Relaxed surfaces of BiAg2Ni2V3O12 (I41/acd)

Miller indices refer to the conventional cell with roughly a = 12.5 Å, c = 12.7 Å. A slab's termination, or an adsorbate's site, needn't be the most stable one. Unless it was free, the lattice is the bulk crystal's, which may come from another functional.

A (110) slab (16 Ag, 8 Bi, 16 Ni, 96 O and 24 V atoms), relaxed in r2SCAN+U with the first 102 atoms held:
160
Lattice="10.8069 0 0 -3.465 10.2363 0 0 0 33.8002" pbc="T T F"
O 8.216 4.19 11.527
O 4.53 6.046 11.527
O 0.039 3.091 11.603
O 1.899 7.146 11.603
O 5.529 3.213 11.671
O 7.216 7.024 11.671
V -0.879 4.506 11.776
V 2.818 5.73 11.776
Ag 9.869 0.673 11.88
Ag 2.876 9.564 11.88
O 7.593 1.548 12.495
O 2.874 2.387 12.496
O -0.936 7.85 12.496
O 5.152 8.688 12.495
Bi 2.702 0 12.921
V 4.537 2.559 12.921
Bi 6.373 5.118 12.921
V -2.599 7.677 12.921
O 4.907 0.929 13.347
O -0.661 5.106 13.348
O 2.6 5.13 13.348
O -2.969 9.307 13.347
Ag 0.898 3.232 13.963
Ag 1.041 7.005 13.963
V 8.092 1.947 14.067
V 4.653 8.289 14.067
O 9.728 1.531 14.24
O 4.838 3.708 14.172
O 7.907 6.528 14.172
O 3.018 8.706 14.24
O 7.843 3.67 14.316
O 4.903 6.566 14.316
O 1.755 1.072 14.96
O 0.183 9.164 14.96
Ni 0 0 15.117
Ni 5.403 0 15.117
Ni -1.733 5.118 15.117
Ni 3.671 5.118 15.117
O 7.159 1.072 15.274
O 5.586 9.164 15.274
O 2.439 3.67 15.918
O -0.501 6.566 15.918
O 4.324 1.531 15.994
O -2.386 8.706 15.994
O -0.565 3.708 16.062
O 2.504 6.528 16.062
V 2.689 1.947 16.167
V -0.75 8.289 16.167
Ag 6.301 3.232 16.271
Ag 6.444 7.005 16.271
O 10.31 0.929 16.887
O 4.742 5.106 16.886
O 8.003 5.13 16.886
O 2.435 9.307 16.887
Bi 8.105 0 17.312
V -0.866 2.559 17.312
Bi 0.969 5.118 17.312
V 2.805 7.677 17.312
O 2.19 1.548 17.739
O 8.278 2.387 17.737
O 4.467 7.85 17.737
O -0.252 8.688 17.739
Ag 4.465 0.673 18.353
Ag -2.527 9.564 18.353
V 4.524 4.506 18.457
V 8.221 5.73 18.457
O 5.443 3.091 18.63
O 0.126 3.213 18.563
O 1.813 7.024 18.563
O 7.302 7.146 18.63
O 2.812 4.19 18.706
O -0.874 6.046 18.706
O 6.786 0.552 19.351
O 5.959 9.684 19.351
Ni 1.835 2.559 19.508
Ni 7.239 2.559 19.508
Ni 0.103 7.677 19.508
Ni 5.506 7.677 19.508
O 7.692 4.566 19.664
O 5.053 5.671 19.664
O 0.859 0.928 20.309
O 1.08 9.308 20.309
O 9.035 2.028 20.385
O 3.71 8.209 20.385
O 3.545 1.905 20.452
O -1.607 8.331 20.452
V 9.953 0.612 20.558
V 2.792 9.624 20.558
Ag -0.795 4.445 20.662
Ag 2.733 5.791 20.662
O 6.2 2.732 21.278
O 1.481 3.57 21.277
O 0.458 6.666 21.277
O 6.545 7.505 21.278
Bi 2.702 0 21.703
V 4.537 2.559 21.703
Bi 6.373 5.118 21.703
V -2.599 7.677 21.703
O 9.736 0.012 22.129
O 4.167 4.189 22.128
O 8.578 6.047 22.128
O 3.01 10.225 22.129
O 9.451 1.659 7.287
O 3.293 8.579 7.287
O 0.995 0.043 8.225
O 9.32 4.285 8.236
O 3.422 5.951 8.235
O 0.943 10.193 8.225
V 9.792 2.669 8.54
V 2.952 7.568 8.54
Bi 8.105 -0.001 8.653
Ag 4.021 3.959 8.84
Bi 0.97 5.119 8.818
Ag -2.082 6.277 8.84
O 0.693 2.845 8.961
O 1.245 7.393 8.961
V 4.577 0.641 9.643
V -2.638 9.595 9.643
O 3.59 2.068 9.735
O -1.651 8.168 9.734
O 6.366 1.033 9.786
O 8.859 1.865 9.83
O 3.887 8.37 9.829
O 6.379 9.202 9.785
O 2.236 4.562 10.562
O -0.297 5.674 10.562
Ni 1.803 2.477 10.663
Ni 0.135 7.76 10.663
Ni 7.26 2.512 10.84
Ni 5.486 7.725 10.84
O 1.328 0.512 10.925
O 0.611 9.724 10.925
Ag 8.213 1.852 22.921
V 0.989 3.158 22.888
V 0.949 7.078 22.889
Ag 4.532 8.385 22.921
O 4.166 1.413 22.962
O -2.228 8.824 22.962
O -0.654 3.556 23.172
O 2.593 6.68 23.172
O 1.234 1.39 23.256
O 0.705 8.847 23.256
O 7.346 4.003 23.612
O 5.399 6.233 23.612
Ni 5.417 0.105 23.733
Ni 7.329 10.131 23.733
O 1.99 4.014 23.943
Ni 3.722 5.122 23.859
Ni 9.023 5.114 23.859
O -0.052 6.222 23.943
O 6.447 1.391 24.636
O 6.298 8.845 24.636
V 6.403 3.147 24.924
O 4.753 3.748 24.899
O 7.991 6.488 24.898
V 6.342 7.09 24.924
Ag 3.121 2.222 24.998
Ag -1.183 8.014 24.998
O 7.118 3.447 26.312
O 5.627 6.79 26.311

A (110) slab (16 Ag, 8 Bi, 16 Ni, 96 O and 24 V atoms), relaxed in r2SCAN+U:
160
Lattice="10.8069 0 0 -3.465 10.2363 0 0 0 32.1233" pbc="T T F"
O 1.653 4.884 7.405
O 6.672 5.094 7.599
Ni 8.534 5.64 7.561
O -0.818 6.635 7.69
O 6.335 7.917 7.8
O 10.111 1.66 7.899
O 7.441 2.024 7.908
Ag 3.231 3.724 7.871
O 4.994 2.666 8.035
Ag -0.544 8.692 8.173
O 3.268 9.353 8.234
V 6.532 3.355 8.351
V 5.756 6.508 8.411
O 3.992 6.608 8.415
Ni 5.854 0.824 8.453
O 9.175 4.222 8.743
Bi 5.848 10.076 8.925
O 4.073 0.082 8.985
Bi 0.593 5.485 8.984
O -2.688 9.999 9.038
V 9.894 2.685 9.214
V 3.124 7.981 9.24
O 1.534 7.576 9.677
O 0.606 3.041 9.853
O 6.648 3.609 10.004
O 6.131 6.472 10.032
O 8.981 1.698 10.352
O 6.062 1.019 10.518
Ag 4.41 4.256 10.476
Ag 8.299 5.902 10.51
V 4.351 0.641 10.584
O 4.009 8.314 10.612
O -1.497 8.146 10.713
V -2.529 9.492 10.651
O 3.475 2.059 10.772
O 6.575 9.128 10.93
O 2.328 4.586 11.542
Ni 7.218 2.43 11.552
Ni 1.722 2.625 11.571
O 1.39 0.532 11.714
O -0.406 5.691 11.677
Ni 5.545 7.608 11.732
Ni 0.202 7.652 11.692
O 0.59 9.688 11.835
O 8.186 4.08 12.389
O 4.582 5.977 12.449
O 0.017 3.016 12.545
O 1.962 7.198 12.51
O 5.528 3.112 12.586
O 7.268 6.965 12.622
Ag 2.928 9.549 12.642
Ag 9.879 0.69 12.717
V -0.913 4.439 12.73
V 2.838 5.738 12.694
O 7.592 1.426 13.32
O 2.847 2.361 13.418
O 5.12 8.662 13.415
O -0.916 7.829 13.461
V 4.499 2.509 13.839
Bi 6.391 5.012 13.785
V -2.577 7.618 13.894
Bi -0.76 10.191 13.958
O 4.866 0.88 14.293
O -0.729 4.998 14.325
O 2.574 5.128 14.267
O -2.987 9.247 14.284
V 8.072 1.854 14.914
Ag 0.911 3.211 14.886
Ag 1.003 6.89 14.895
V 4.63 8.24 14.986
O 9.7 1.461 15.131
O 4.816 3.666 15.074
O 7.897 6.464 15.124
O 7.818 3.563 15.197
O 4.879 6.532 15.227
O 3.004 8.651 15.158
O 1.745 1.002 15.928
O 0.159 9.125 15.858
Ni 3.642 5.057 16.009
Ni 1.92 10.175 16.035
Ni 7.322 10.175 16.042
O 7.148 1.002 16.149
Ni 9.046 5.057 16.067
O 5.562 9.125 16.218
O -0.524 6.533 16.849
O 4.296 1.461 16.946
O 2.414 3.563 16.879
O -2.399 8.651 16.918
O -0.588 3.666 17.002
O 2.493 6.464 16.953
V -0.773 8.24 17.091
V 2.669 1.854 17.162
Ag 6.315 3.212 17.19
Ag 6.406 6.889 17.182
O 10.27 0.88 17.784
O 4.675 4.998 17.751
O 7.978 5.128 17.809
O 2.417 9.247 17.793
Bi 4.643 10.191 18.121
V 9.903 2.509 18.238
V 2.827 7.618 18.183
Bi 0.989 5.012 18.293
O 4.487 7.829 18.616
O 8.251 2.361 18.659
O -0.283 8.661 18.662
O 2.189 1.426 18.757
V 4.491 4.439 19.346
Ag 4.475 0.69 19.36
V 8.242 5.738 19.382
Ag -2.475 9.548 19.436
O 5.421 3.016 19.531
O 0.125 3.112 19.491
O 1.865 6.965 19.455
O -0.821 5.977 19.627
O 7.366 7.198 19.567
O 2.783 4.08 19.686
O 5.994 9.688 20.241
Ni 0.141 7.608 20.345
O 6.795 0.531 20.362
O 4.997 5.691 20.399
Ni 5.606 7.652 20.385
Ni 1.815 2.429 20.525
Ni 7.125 2.626 20.506
O 7.732 4.586 20.534
O 1.172 9.128 21.146
O 8.878 2.059 21.305
O 3.907 8.146 21.364
V 2.875 9.492 21.425
V 9.754 0.641 21.492
O -1.394 8.313 21.464
O 0.659 1.019 21.558
Ag -0.994 4.255 21.601
Ag 2.896 5.902 21.567
O 3.578 1.698 21.725
O 0.728 6.473 22.046
O 1.245 3.609 22.072
O 6.01 3.041 22.223
O 6.937 7.575 22.4
V -2.279 7.98 22.837
V 4.491 2.686 22.862
O 2.716 10 23.037
O 9.476 0.081 23.092
Bi 5.997 5.485 23.095
Bi 0.445 10.077 23.152
O 3.772 4.222 23.333
Ni 0.451 0.824 23.624
V 1.129 3.354 23.725
V 0.354 6.509 23.667
O -1.411 6.609 23.663
O -2.135 9.353 23.842
Ag 4.861 8.69 23.904
O -0.409 2.667 24.04
O 4.707 1.661 24.177
O 2.037 2.024 24.169
Ag 8.635 3.724 24.207
O 0.933 7.918 24.277
O 4.585 6.634 24.389
O 1.269 5.094 24.478
Ni 3.131 5.639 24.517
O 7.057 4.884 24.674

A (101) slab (16 Ag, 8 Bi, 16 Ni, 96 O and 24 V atoms), relaxed in r2SCAN+U with the first 80 atoms held:
160
Lattice="10.8069 0 0 3.6709 10.1643 0 0 0 31.5942" pbc="T T F"
O 9.665 1.544 11.702
O 2.812 3.481 11.84
O 10.784 4.334 11.807
O 1.693 0.418 11.86
O 7.01 0.415 12
O 5.381 4.605 11.965
Ag 11.601 8.145 12.008
V 8.002 1.824 12.065
V 4.447 3.122 12.113
Bi 4.434 6.907 12.065
O 13.922 8.946 12.614
O 8.215 4.997 12.724
O 2.229 6.072 12.653
O 7.995 9.963 12.772
Ag 11.642 2.385 13.17
V 9.85 4.937 13.17
Ag 8.074 7.467 13.17
V 6.283 10.019 13.17
O 10.349 6.495 13.617
O 5.753 8.39 13.569
O 7.701 2.326 13.688
O 4.697 2.47 13.727
V 13.393 9.403 14.228
Bi 6.167 0.536 14.276
Ag 6.238 4.38 14.333
V 2.599 5.618 14.276
O 4.262 6.072 14.341
O 11.681 9.028 14.376
O 2.394 0.91 14.48
O 9.94 0.898 14.501
O 10.1 3.854 14.534
O 2.298 3.959 14.639
O 8.994 8.66 15.292
Ni 3.465 2.433 15.381
Ni 8.868 2.433 15.381
O 7.096 6.489 15.399
Ni 5.3 7.515 15.381
Ni 10.704 7.515 15.381
O 3.504 8.54 15.364
O 12.414 6.369 15.47
O 4.632 0.906 16.124
O 7.637 1.011 16.229
O 4.536 3.955 16.282
O 7.797 3.967 16.262
Ag 0.692 0.486 16.43
O 9.727 6.001 16.387
O 6.339 8.957 16.422
Bi 11.57 4.329 16.487
V 8.015 5.627 16.535
V 8.002 9.412 16.487
O 2.233 2.396 17.036
O 10.036 2.539 17.075
O 11.058 8.534 17.146
O 4.847 6.64 17.194
Ag 6.095 2.48 17.592
V 4.318 5.011 17.592
Ag 13.334 7.562 17.592
V 11.557 10.093 17.592
O 2.606 5.066 17.991
O 13.193 10.033 18.039
O 7.486 6.083 18.149
O 8.372 8.958 18.109
V 2.483 1.743 18.65
V 9.735 3.041 18.698
Bi 6.167 8.123 18.698
O 1.549 0.26 18.798
O 10.727 4.45 18.763
Ag 9.806 6.885 18.755
O 4.118 1.384 18.923
O 5.237 4.447 18.902
O 6.953 0.531 18.956
O 8.072 3.321 19.061
O 3.961 8.023 19.714
O 1.984 2.9 19.786
Ni 7.033 4.938 19.803
Ni 12.436 4.938 19.803
O 12.082 6.975 19.821
Ni 8.868 10.02 19.803
Ni 14.272 10.02 19.803
O 10.104 1.853 19.892
O 11.678 2.587 6.935
O 3.92 9.937 6.868
O 12.121 5.354 7.033
Ag 13.436 7.892 7.375
O 11.798 9.345 7.363
O 4.245 6.475 7.649
O 2.689 0.599 7.746
V 1.024 0.927 7.68
V 1.716 3.953 7.694
Ag 7.686 5.748 7.819
O 3.487 3.84 7.899
Bi 8.325 9.378 7.857
O 6.583 7.781 8.179
O 9.409 7.538 8.288
O 8.51 1.74 8.485
V 8.015 0.09 8.733
V 4.327 5.227 8.695
Ag 6.169 2.543 8.926
O 6.198 0.16 9.138
O 5.988 4.789 9.061
O 11.188 1.118 9.345
O 11.992 3.895 9.349
V 6.263 8.205 9.784
Bi 9.883 2.997 9.86
O 8.858 5.353 9.925
V 9.807 6.842 9.85
O 7.419 9.547 9.891
Ag 2.685 1.755 10.004
O 11.433 6.495 10.036
O 12.582 9.587 9.999
O 3.499 5.675 10.138
O 4.629 8.526 10.154
O 7.604 3.016 10.92
Ni 7.123 4.978 10.946
O 6.588 6.944 10.923
Ni 14.349 10.057 10.917
O 4.927 1.95 10.979
Ni 12.514 5.027 10.951
O 9.366 7.998 11.027
Ni 9.005 10.069 11.003
O 5.979 6.529 20.534
O 9.938 8.495 20.637
O 7.101 9.366 20.71
Ag 4.363 3.031 20.774
O 12.516 9.632 20.821
Bi 7.925 1.618 20.934
O 3.303 5.415 20.919
V 4.321 6.828 20.909
V 11.58 8.154 20.932
O 8.918 5.377 20.965
O 5.675 0.894 21.475
O 6.577 3.873 21.501
O 4.513 10.13 21.508
O 11.588 4.634 21.661
Ag 8.07 7.437 21.756
V 2.488 0.041 21.957
V 9.886 4.651 22.155
O 2.997 1.625 22.262
O 9.273 3.088 22.49
O 4.169 7.385 22.514
O 11.747 7.514 22.538
V 5.935 0.449 23.149
V 6.212 4.443 23.098
Bi 2.353 5.337 23.097
O 7.607 0.874 23.22
Ag 10.547 0.358 23.287
O 4.466 4.281 23.338
O 6.699 6.093 23.352
O 6.323 9.346 23.448
O 9.309 8.947 23.529
O 9.917 5.566 23.618
Ni 5.716 7.635 23.59
Ni 10.227 7.382 23.67
Ni 3.584 2.563 23.898
O 5.05 1.392 24.196
Ni 8.516 2.308 24.236
O 7.028 3.537 24.21
O 2.138 3.701 24.378
Ag 11.353 2.524 24.858
O 9.784 1.242 25.041

A (100) slab (16 Ag, 8 Bi, 16 Ni, 96 O and 24 V atoms, net moment 1.2 μB), relaxed in r2SCAN+U with the first 70 atoms held:
160
Lattice="12.4191 0 0 0 12.597 0 0 0 27.8209" pbc="T T F"
Ag 0 3.149 11.387
Ag 6.21 9.448 11.387
O 0.631 0.615 11.626
O 11.789 5.684 11.626
O 5.579 6.913 11.626
O 6.84 11.982 11.626
O 8.859 1.255 12.181
O 4.976 2.534 12.228
O 7.443 3.764 12.228
O 3.561 5.044 12.181
O 9.77 7.553 12.181
O 1.233 8.833 12.228
O 11.186 10.063 12.228
O 2.649 11.342 12.181
V 1.62 0 12.859
Ag 4.737 0 12.859
V 7.829 0 12.859
Ag 10.947 0 12.859
Ni 3.105 3.149 12.859
Ni 9.314 3.149 12.859
Ag 1.472 6.299 12.859
V 4.59 6.299 12.859
Ag 7.682 6.299 12.859
V 10.8 6.299 12.859
Ni 3.105 9.448 12.859
Ni 9.314 9.448 12.859
O 2.649 1.255 13.536
O 11.186 2.534 13.49
O 1.233 3.764 13.49
O 9.77 5.044 13.536
O 3.561 7.553 13.536
O 7.443 8.833 13.49
O 4.976 10.063 13.49
O 8.859 11.342 13.536
O 6.84 0.615 14.092
O 5.579 5.684 14.092
O 11.789 6.913 14.092
O 0.631 11.982 14.092
Ag 6.21 3.149 14.331
Ag 0 9.448 14.331
V 0 3.149 14.478
V 6.21 9.448 14.478
O 8.731 2.684 14.779
O 3.689 3.615 14.779
O 9.898 8.982 14.779
O 2.521 9.913 14.779
O 10.499 0.465 15.38
O 1.92 5.833 15.38
O 8.129 6.764 15.38
O 4.29 12.132 15.38
O 0.677 1.895 15.508
O 11.742 4.404 15.508
O 5.532 8.193 15.508
O 6.887 10.702 15.508
Ni 0 0 15.964
Ni 6.21 0 15.964
Bi 3.105 1.575 15.964
V 9.314 1.575 15.964
V 3.105 4.724 15.964
Bi 9.314 4.724 15.964
Ni 0 6.299 15.964
Ni 6.21 6.299 15.964
Bi 3.105 7.873 15.964
V 9.314 7.873 15.964
V 3.105 11.022 15.964
Bi 9.314 11.022 15.964
O 5.532 1.895 16.42
O 6.887 4.404 16.42
O 0.677 8.193 16.42
O 11.742 10.702 16.42
O 1.139 2.517 7.267
O 11.281 3.782 7.267
O 5.071 8.815 7.267
O 7.348 10.081 7.267
V 0 3.149 8.22
V 6.21 9.448 8.22
O 3.661 2.553 8.621
O 8.758 3.745 8.621
O 2.548 8.852 8.621
O 9.871 10.044 8.621
O 1.885 0.444 9.189
O 10.534 5.854 9.189
O 4.325 6.743 9.189
O 8.094 12.153 9.189
O 11.63 1.823 9.289
O 0.789 4.475 9.289
O 6.999 8.122 9.289
O 5.421 10.774 9.289
Bi 9.387 1.704 9.723
Bi 3.032 4.595 9.723
Bi 9.242 8.002 9.723
Bi 3.177 10.893 9.723
Ni 0.024 0.034 9.826
V 3.081 1.522 9.771
V 9.338 4.777 9.771
Ni 6.185 6.332 9.826
Ni 12.395 6.265 9.826
V 3.129 7.82 9.771
V 9.29 11.075 9.771
Ni 6.234 12.563 9.826
O 6.829 1.877 10.211
O 5.59 4.422 10.211
O 11.8 8.175 10.211
O 0.619 10.72 10.211
O 4.305 0.393 10.307
O 8.114 5.906 10.307
O 1.904 6.691 10.307
O 10.515 12.204 10.307
O 2.5 2.738 10.968
O 9.92 3.561 10.968
O 3.71 9.036 10.968
O 8.709 9.859 10.968
V 6.21 3.149 11.188
V 0 9.448 11.188
O 8.135 0.464 16.563
O 4.284 5.834 16.563
O 10.493 6.763 16.563
O 1.926 12.133 16.563
O 10.017 2.653 17.146
O 2.402 3.645 17.146
O 8.611 8.952 17.146
O 3.808 9.944 17.146
V 6.21 3.149 17.409
V 0 9.448 17.409
Ag 0 3.149 17.57
Ag 6.21 9.448 17.57
O 11.775 0.356 17.995
O 0.644 5.943 17.995
O 6.853 6.654 17.995
O 5.566 12.241 17.995
O 7.42 2.497 18.426
O 4.999 3.801 18.426
O 11.209 8.796 18.426
O 1.21 10.1 18.426
O 3.332 1.427 18.552
O 9.087 4.872 18.552
O 2.878 7.725 18.552
O 9.541 11.17 18.552
Ni 9.263 2.897 18.926
Ni 3.156 3.401 18.926
Ni 9.366 9.196 18.926
Ni 3.053 9.7 18.926
Ag 7.623 0.018 19.001
Ag 4.796 6.281 19.001
Ag 11.006 6.316 19.001
Ag 1.413 12.579 19.001
V 4.483 0.205 19.215
V 7.936 6.093 19.215
V 1.727 6.504 19.215
V 10.693 12.392 19.215
O 9.791 1.199 19.737
O 2.628 5.099 19.737
O 8.838 7.498 19.737
O 3.581 11.398 19.737
O 5.328 1.028 20.406
O 7.091 5.271 20.406
O 0.882 7.326 20.406
O 11.538 11.569 20.406
Ag 6.21 3.149 20.55
Ag 0 9.448 20.55

A (001) slab (16 Ag, 8 Bi, 16 Ni, 96 O and 24 V atoms, net moment 0.1 μB), relaxed in r2SCAN+U with the first 68 atoms held:
160
Lattice="12.4191 0 0 0 12.4191 0 0 0 27.157" pbc="T T F"
O 3.735 1.233 11.389
O 8.684 4.976 11.389
O 2.474 7.443 11.389
O 9.945 11.186 11.389
O 7.394 2.521 11.538
O 5.025 3.689 11.538
O 11.234 8.731 11.538
O 1.185 9.898 11.538
Ag 1.632 0 12.004
V 4.724 0 12.004
Ag 7.842 0 12.004
V 10.934 0 12.004
Ni 3.105 3.105 12.004
Ni 9.314 3.105 12.004
V 1.485 6.21 12.004
Ag 4.577 6.21 12.004
V 7.695 6.21 12.004
Ag 10.787 6.21 12.004
Ni 3.105 9.314 12.004
Ni 9.314 9.314 12.004
O 1.185 2.521 12.469
O 11.234 3.689 12.469
O 5.025 8.731 12.469
O 7.394 9.898 12.469
O 9.945 1.233 12.619
O 2.474 4.976 12.619
O 8.684 7.443 12.619
O 3.735 11.186 12.619
O 5.754 0.677 13.259
O 6.665 5.532 13.259
O 0.456 6.887 13.259
O 11.963 11.742 13.259
V 0 3.105 13.579
Bi 6.21 3.105 13.579
Bi 0 9.314 13.579
V 6.21 9.314 13.579
O 3.782 2.649 13.898
O 8.637 3.561 13.898
O 2.427 8.859 13.898
O 9.992 9.77 13.898
O 1.871 0.631 14.538
O 10.548 5.579 14.538
O 4.338 6.84 14.538
O 8.081 11.789 14.538
O 11.835 1.92 14.688
O 0.584 4.29 14.688
O 6.793 8.129 14.688
O 5.626 10.499 14.688
Ni 0 0 15.153
Ni 6.21 0 15.153
Ag 9.314 1.472 15.153
V 3.105 1.62 15.153
V 9.314 4.59 15.153
Ag 3.105 4.737 15.153
Ni 0 6.21 15.153
Ni 6.21 6.21 15.153
Ag 9.314 7.682 15.153
V 3.105 7.829 15.153
V 9.314 10.8 15.153
Ag 3.105 10.947 15.153
O 6.793 1.92 15.619
O 5.626 4.29 15.619
O 11.835 8.129 15.619
O 0.584 10.499 15.619
O 4.338 0.631 15.768
O 8.081 5.579 15.768
O 1.871 6.84 15.768
O 10.548 11.789 15.768
O 10.888 2.577 6.723
O 1.531 3.632 6.723
V 0 3.105 7.379
Bi 0 9.314 7.452
O 10.391 8.495 7.65
O 2.028 10.134 7.65
O 8.342 1.65 7.753
O 4.077 4.56 7.753
V 9.897 1.757 8.112
V 2.523 4.453 8.112
O 8.241 6.647 8.212
O 4.178 11.982 8.212
O 10.561 0.169 8.258
O 1.858 6.04 8.258
O 0.415 1.839 8.428
O 12.004 4.371 8.428
O 5.528 7.888 8.53
O 6.891 10.74 8.53
Ni 6.42 6.256 8.901
V 9.46 7.65 8.86
V 2.959 10.978 8.86
Ni 5.999 12.373 8.901
Ni 12.366 0.005 9.042
Ag 3.324 1.65 8.993
Ag 9.096 4.559 8.993
Ni 0.053 6.205 9.042
Ag 3.523 7.328 9.095
Ag 8.896 11.301 9.095
O 0.529 8.141 9.252
O 11.89 10.488 9.252
O 5.699 1.843 9.353
O 6.72 4.366 9.353
O 10.102 2.642 9.636
O 2.317 3.567 9.636
O 10.624 6.633 9.607
O 1.796 11.995 9.607
Bi 6.21 9.314 9.945
O 8.787 8.765 9.997
O 3.633 9.863 9.997
V 6.21 3.105 10.347
Bi 0 3.105 10.506
V 0 9.314 10.46
O 11.932 0.743 10.789
O 0.487 5.467 10.789
O 6.675 6.818 10.772
O 5.744 11.811 10.772
O 2.576 2.687 16.39
O 9.843 3.523 16.39
O 3.873 8.807 16.388
O 8.546 9.822 16.388
Bi 6.21 9.314 16.628
V 6.21 3.105 16.726
V 0 9.314 16.783
O 0.55 0.64 17.117
O 11.869 5.57 17.117
Bi 0 3.105 17.154
O 5.85 6.931 17.572
O 6.569 11.698 17.572
O 9.855 7.61 17.758
O 1.183 8.601 17.762
O 11.236 10.027 17.762
O 2.564 11.018 17.758
O 5.001 2.648 18.088
O 7.418 3.562 18.088
Ag 7.897 6.23 18.134
Ni 2.995 9.149 18.136
Ni 9.424 9.479 18.136
Ag 4.522 12.399 18.134
Ag 10.945 0.083 18.268
Ni 2.978 2.927 18.279
Ni 9.441 3.283 18.279
Ag 1.474 6.126 18.268
V 10.808 6.274 18.386
V 1.611 12.354 18.386
O 11.01 2.307 18.578
O 1.409 3.903 18.578
O 7.499 8.982 18.749
O 4.921 9.646 18.749
O 3.418 7.233 18.856
O 9.002 11.395 18.856
O 2.743 1.152 18.983
O 9.676 5.058 18.983
V 4.994 6.698 19.071
V 7.425 11.93 19.071
O 7.354 1.132 19.533
O 5.065 5.077 19.533
O 11.742 6.787 19.595
O 0.677 11.842 19.595
Bi 6.21 3.105 19.755
V 6.21 9.314 19.775
O 5.747 7.727 20.407
O 6.672 10.902 20.407
